Relaxed structures: P42/nmc ZrO2(100) on Ima2 Ca2Al2O5(010)

4 cells of ZrO2(100) on 1 of Ca2Al2O5(010), with [001] along [001]; the film is strained by +0.2% and +0.0% in the plane and +0.2% along its normal. The learned potential PET-MAD placed the film on the substrate, for up to three pairs of terminations. DFT then relaxed up to 6 Å on each side of the interface, with the rest of the substrate held and the rest of the film rigid, and the same atoms of each slab alone.

The strained slab of P42/nmc ZrO2(100) alone (88 O and 44 Zr atoms), relaxed in r2SCAN+rVV10:
132
Lattice="5.2142 0 0 0 14.3772 0 0 0 32" pbc="T T F"
O 2.698 1.711 6.901
O 2.698 5.304 6.901
O 2.698 8.899 6.901
O 2.698 12.493 6.901
O 0.236 1.709 6.958
O 0.236 5.305 6.958
O 0.236 8.898 6.958
O 0.236 12.494 6.958
Zr 1.553 3.507 7.232
Zr 1.552 7.102 7.232
Zr 1.553 10.696 7.232
Zr 1.552 14.29 7.232
Zr 4.106 1.71 8.498
Zr 4.106 5.305 8.498
Zr 4.106 8.899 8.498
Zr 4.106 12.493 8.498
O 0.254 3.507 8.776
O 2.9 3.507 8.759
O 0.254 7.102 8.777
O 2.9 7.101 8.759
O 0.254 10.696 8.776
O 2.9 10.696 8.759
O 0.254 14.29 8.777
O 2.9 14.29 8.759
O 4.688 1.711 10.556
O 4.688 5.305 10.556
O 4.687 8.899 10.556
O 4.687 12.493 10.556
O 2.067 1.71 10.706
Zr 1.114 3.507 10.705
O 2.068 5.304 10.706
Zr 1.114 7.101 10.705
O 2.068 8.898 10.706
Zr 1.114 10.695 10.705
O 2.068 12.493 10.706
Zr 1.114 14.29 10.705
Zr 3.658 1.71 12.396
O 0.024 3.508 12.396
O 2.63 3.507 12.397
Zr 3.658 5.304 12.396
O 0.024 7.103 12.396
O 2.63 7.102 12.397
Zr 3.658 8.898 12.396
O 0.024 10.697 12.396
O 2.63 10.696 12.397
Zr 3.658 12.492 12.396
O 0.024 14.291 12.396
O 2.63 14.29 12.397
O 2.08 1.704 14.198
O 4.686 1.702 14.198
Zr 1.049 3.502 14.198
O 2.08 5.299 14.198
O 4.686 5.296 14.198
Zr 1.049 7.097 14.198
O 2.08 8.893 14.198
O 4.686 8.89 14.198
Zr 1.049 10.691 14.198
O 2.08 12.487 14.198
O 4.686 12.485 14.198
Zr 1.049 14.285 14.198
Zr 3.658 1.71 16
O 0.024 3.508 15.999
O 2.63 3.507 16
Zr 3.658 5.304 16
O 0.024 7.103 15.999
O 2.63 7.102 16
Zr 3.658 8.898 16
O 0.024 10.697 15.999
O 2.63 10.696 16
Zr 3.658 12.492 16
O 0.024 14.291 15.999
O 2.63 14.29 16
O 2.08 1.704 17.801
O 4.686 1.702 17.801
Zr 1.049 3.502 17.802
O 2.08 5.299 17.801
O 4.686 5.296 17.801
Zr 1.049 7.097 17.802
O 2.08 8.893 17.801
O 4.686 8.89 17.801
Zr 1.049 10.691 17.802
O 2.08 12.487 17.801
O 4.686 12.485 17.801
Zr 1.049 14.285 17.802
Zr 3.658 1.71 19.603
O 0.024 3.508 19.602
O 2.63 3.507 19.603
Zr 3.658 5.304 19.603
O 0.024 7.103 19.602
O 2.63 7.102 19.603
Zr 3.658 8.898 19.603
O 0.024 10.697 19.602
O 2.63 10.696 19.603
Zr 3.658 12.492 19.603
O 0.024 14.291 19.602
O 2.63 14.29 19.603
O 2.061 1.71 21.289
Zr 1.112 3.507 21.287
O 2.061 5.304 21.289
Zr 1.112 7.101 21.287
O 2.061 8.899 21.289
Zr 1.112 10.696 21.287
O 2.061 12.493 21.289
Zr 1.112 14.29 21.287
O 4.681 1.711 21.445
O 4.681 5.305 21.445
O 4.681 8.899 21.445
O 4.681 12.494 21.445
O 0.273 3.508 23.218
O 0.273 7.102 23.218
O 0.273 10.697 23.218
O 0.273 14.291 23.218
O 2.92 3.507 23.257
O 2.92 7.101 23.257
O 2.92 10.695 23.257
O 2.92 14.29 23.257
Zr 4.112 1.709 23.51
Zr 4.112 5.304 23.51
Zr 4.112 8.898 23.51
Zr 4.112 12.492 23.51
Zr 1.555 3.507 24.772
Zr 1.555 7.102 24.772
Zr 1.555 10.696 24.772
Zr 1.555 14.29 24.772
O 0.233 1.712 25.055
O 2.688 1.709 25.113
O 0.233 5.306 25.055
O 2.688 5.304 25.113
O 0.233 8.9 25.055
O 2.688 8.898 25.113
O 0.233 12.494 25.055
O 2.688 12.492 25.113
